Relaxed structures: CaAg3Ga2

In CaAg3Ga2, a fraction x of the Ag atoms was replaced by Au. Every composition used one cell of 12 atoms with 6 of these sites, and the atoms and the lattice relaxed.

CaAg3Ga2 (Cmmm), relaxed in r2SCAN (our DFT code):
{"group": "Cmmm", "cell": {"a": 5.335, "b": 9.746, "c": 4.501}, "sites": [["Ag", "2c", 0, 0.5, 0.5], ["Ag", "4i", 0, 0.3219, 0], ["Ca", "2a", 0, 0, 0], ["Ga", "4f", 0.25, 0.25, 0.5]]}

CaAg3Ga2 (Cmmm), relaxed in PBEsol (our DFT code):
{"group": "Cmmm", "cell": {"a": 5.303, "b": 9.647, "c": 4.461}, "sites": [["Ag", "2c", 0, 0.5, 0.5], ["Ag", "4i", 0, 0.3227, 0], ["Ca", "2a", 0, 0, 0], ["Ga", "4f", 0.25, 0.25, 0.5]]}

CaAg3Ga2 (Cmmm), relaxed in vdW-DF3-opt2 (Quantum ESPRESSO):
{"group": "Cmmm", "cell": {"a": 5.338, "b": 9.706, "c": 4.519}, "sites": [["Ag", "2c", 0, 0.5, 0.5], ["Ag", "4i", 0, 0.3236, 0], ["Ca", "2a", 0, 0, 0], ["Ga", "4f", 0.25, 0.25, 0.5]]}

CaAg3Ga2 (Cmmm), relaxed in r2SCAN+SOC (our DFT code):
{"group": "Cmmm", "cell": {"a": 5.338, "b": 9.733, "c": 4.499}, "sites": [["Ag", "2c", 0, 0.5, 0.5], ["Ag", "4i", 0, 0.3217, 0], ["Ca", "2a", 0, 0, 0], ["Ga", "4f", 0.25, 0.25, 0.5]]}

CaAg3Ga2 (Cmmm), relaxed in LDA (SIESTA):
{"group": "Cmmm", "cell": {"a": 5.225, "b": 9.503, "c": 4.426}, "sites": [["Ag", "2c", 0, 0.5, 0.5], ["Ag", "4i", 0, 0.3236, 0], ["Ca", "2a", 0, 0, 0], ["Ga", "4f", 0.25, 0.25, 0.5]]}

Ca2Ag5AuGa4 (Immm), relaxed in PBEsol (our DFT code):
{"group": "Immm", "cell": {"a": 5.304, "b": 8.928, "c": 9.619}, "sites": [["Ag", "2c", 0, 0, 0.5], ["Ag", "8l", 0, 0.2482, 0.3217], ["Au", "2b", 0, 0.5, 0.5], ["Ca", "4g", 0, 0.2421, 0], ["Ga", "8m", 0.2488, 0.5, 0.2508]]}

Ca2Ag5AuGa4 (Immm), relaxed in r2SCAN+SOC (our DFT code):
{"group": "Immm", "cell": {"a": 5.336, "b": 9.007, "c": 9.681}, "sites": [["Ag", "2c", 0, 0, 0.5], ["Ag", "8l", 0, 0.2477, 0.3208], ["Au", "2b", 0, 0.5, 0.5], ["Ca", "4g", 0, 0.2399, 0], ["Ga", "8m", 0.2485, 0.5, 0.2521]]}

Ca2Ag5AuGa4 (Immm), relaxed in HSE06 (our DFT code):
{"group": "Immm", "cell": {"a": 5.363, "b": 9.08, "c": 9.793}, "sites": [["Ag", "2b", 0, 0.5, 0.5], ["Ag", "8l", 0, 0.2519, 0.3199], ["Au", "2c", 0, 0, 0.5], ["Ca", "4g", 0, 0.2585, 0], ["Ga", "8m", 0.249, 0, 0.2525]]}

Ca2Ag3Au3Ga4 (Imm2), relaxed in PBEsol (our DFT code):
{"group": "Imm2", "cell": {"a": 5.305, "b": 8.87, "c": 9.707}, "sites": [["Ag", "2a", 0, 0, 0.3287], ["Ag", "4d", 0, 0.252, 0.4988], ["Au", "2a", 0, 0, 0.6744], ["Au", "2b", 0, 0.5, 0.3271], ["Au", "2b", 0, 0.5, 0.6883], ["Ca", "2a", 0, 0, 0], ["Ca", "2b", 0, 0.5, 0.0058], ["Ga", "8e", 0.2459, 0.2513, 0.2445]]}

Ca2Ag3Au3Ga4 (Imm2), relaxed in vdW-DF3-opt2 (Quantum ESPRESSO):
{"group": "Imm2", "cell": {"a": 5.332, "b": 9.006, "c": 9.75}, "sites": [["Ag", "2a", 0, 0, 0.6696], ["Ag", "4d", 0, 0.2514, 0.5017], ["Au", "2a", 0, 0, 0.3256], ["Au", "2b", 0, 0.5, 0.3116], ["Au", "2b", 0, 0.5, 0.6703], ["Ca", "2a", 0, 0, 0.9995], ["Ca", "2b", 0, 0.5, 0.9931], ["Ga", "8e", 0.2448, 0.2512, 0.7567]]}

Ca2Ag3Au3Ga4 (Imm2), relaxed in r2SCAN+SOC (our DFT code):
{"group": "Imm2", "cell": {"a": 5.323, "b": 8.885, "c": 9.845}, "sites": [["Ag", "2a", 0, 0, 0.3305], ["Ag", "4d", 0, 0.2529, 0.4984], ["Au", "2a", 0, 0, 0.6763], ["Au", "2b", 0, 0.5, 0.3285], ["Au", "2b", 0, 0.5, 0.6965], ["Ca", "2a", 0, 0, 0.001], ["Ca", "2b", 0, 0.5, 0.0085], ["Ga", "8e", 0.2437, 0.2521, 0.2405]]}

Ca2Ag3Au3Ga4 (Imm2), relaxed in HSE06 (our DFT code):
{"group": "Imm2", "cell": {"a": 5.352, "b": 8.942, "c": 9.939}, "sites": [["Ag", "2a", 0, 0, 0.6717], ["Ag", "4d", 0, 0.2528, 0.5014], ["Au", "2a", 0, 0, 0.3225], ["Au", "2b", 0, 0.5, 0.3042], ["Au", "2b", 0, 0.5, 0.6735], ["Ca", "2a", 0, 0, 0.9989], ["Ca", "2b", 0, 0.5, 0.9923], ["Ga", "8e", 0.2447, 0.2521, 0.7585]]}

Ca2Ag3Au3Ga4 (Imm2), relaxed in LDA (SIESTA):
{"group": "Imm2", "cell": {"a": 5.228, "b": 8.85, "c": 9.556}, "sites": [["Ag", "2a", 0, 0, 0.3298], ["Ag", "4d", 0, 0.2509, 0.4987], ["Au", "2a", 0, 0, 0.6736], ["Au", "2b", 0, 0.5, 0.3286], ["Au", "2b", 0, 0.5, 0.6847], ["Ca", "2a", 0, 0, 0.0002], ["Ca", "2b", 0, 0.5, 0.0054], ["Ga", "8e", 0.2458, 0.2507, 0.2451]]}

Ca2AgAu5Ga4 (Immm), relaxed in PBEsol (our DFT code):
{"group": "Immm", "cell": {"a": 5.308, "b": 8.866, "c": 9.701}, "sites": [["Ag", "2c", 0, 0, 0.5], ["Au", "2b", 0, 0.5, 0.5], ["Au", "8l", 0, 0.2472, 0.3223], ["Ca", "4g", 0, 0.2442, 0], ["Ga", "8m", 0.2478, 0.5, 0.2502]]}

Ca2AgAu5Ga4 (Immm), relaxed in r2SCAN+SOC (our DFT code):
{"group": "Immm", "cell": {"a": 5.325, "b": 8.87, "c": 9.8}, "sites": [["Ag", "2b", 0, 0.5, 0.5], ["Au", "2c", 0, 0, 0.5], ["Au", "8l", 0, 0.2535, 0.3213], ["Ca", "4g", 0, 0.257, 0], ["Ga", "8m", 0.2473, 0, 0.2514]]}

Ca2AgAu5Ga4 (Immm), relaxed in HSE06 (our DFT code):
{"group": "Immm", "cell": {"a": 5.357, "b": 8.923, "c": 9.882}, "sites": [["Ag", "2b", 0, 0.5, 0.5], ["Au", "2c", 0, 0, 0.5], ["Au", "8l", 0, 0.253, 0.3206], ["Ca", "4g", 0, 0.2564, 0], ["Ga", "8m", 0.248, 0, 0.2518]]}

CaAu3Ga2 (Cmmm), relaxed in r2SCAN (our DFT code):
{"group": "Cmmm", "cell": {"a": 5.33, "b": 9.787, "c": 4.461}, "sites": [["Au", "2c", 0, 0.5, 0.5], ["Au", "4i", 0, 0.3196, 0], ["Ca", "2a", 0, 0, 0], ["Ga", "4f", 0.25, 0.25, 0.5]]}

CaAu3Ga2 (Cmmm), relaxed in PBEsol (our DFT code):
{"group": "Cmmm", "cell": {"a": 5.308, "b": 9.695, "c": 4.433}, "sites": [["Au", "2c", 0, 0.5, 0.5], ["Au", "4i", 0, 0.3207, 0], ["Ca", "2a", 0, 0, 0], ["Ga", "4f", 0.25, 0.25, 0.5]]}

CaAu3Ga2 (Cmmm), relaxed in vdW-DF3-opt2 (Quantum ESPRESSO):
{"group": "Cmmm", "cell": {"a": 5.32, "b": 9.74, "c": 4.511}, "sites": [["Au", "2c", 0, 0.5, 0.5], ["Au", "4i", 0, 0.3213, 0], ["Ca", "2a", 0, 0, 0], ["Ga", "4f", 0.25, 0.25, 0.5]]}

CaAu3Ga2 (Cmmm), relaxed in r2SCAN+SOC (our DFT code):
{"group": "Cmmm", "cell": {"a": 5.326, "b": 9.77, "c": 4.432}, "sites": [["Au", "2c", 0, 0.5, 0.5], ["Au", "4i", 0, 0.3202, 0], ["Ca", "2a", 0, 0, 0], ["Ga", "4f", 0.25, 0.25, 0.5]]}

CaAu3Ga2 (Cmmm), relaxed in HSE06 (our DFT code):
{"group": "Cmmm", "cell": {"a": 5.356, "b": 9.842, "c": 4.463}, "sites": [["Au", "2c", 0, 0.5, 0.5], ["Au", "4i", 0, 0.3195, 0], ["Ca", "2a", 0, 0, 0], ["Ga", "4f", 0.25, 0.25, 0.5]]}
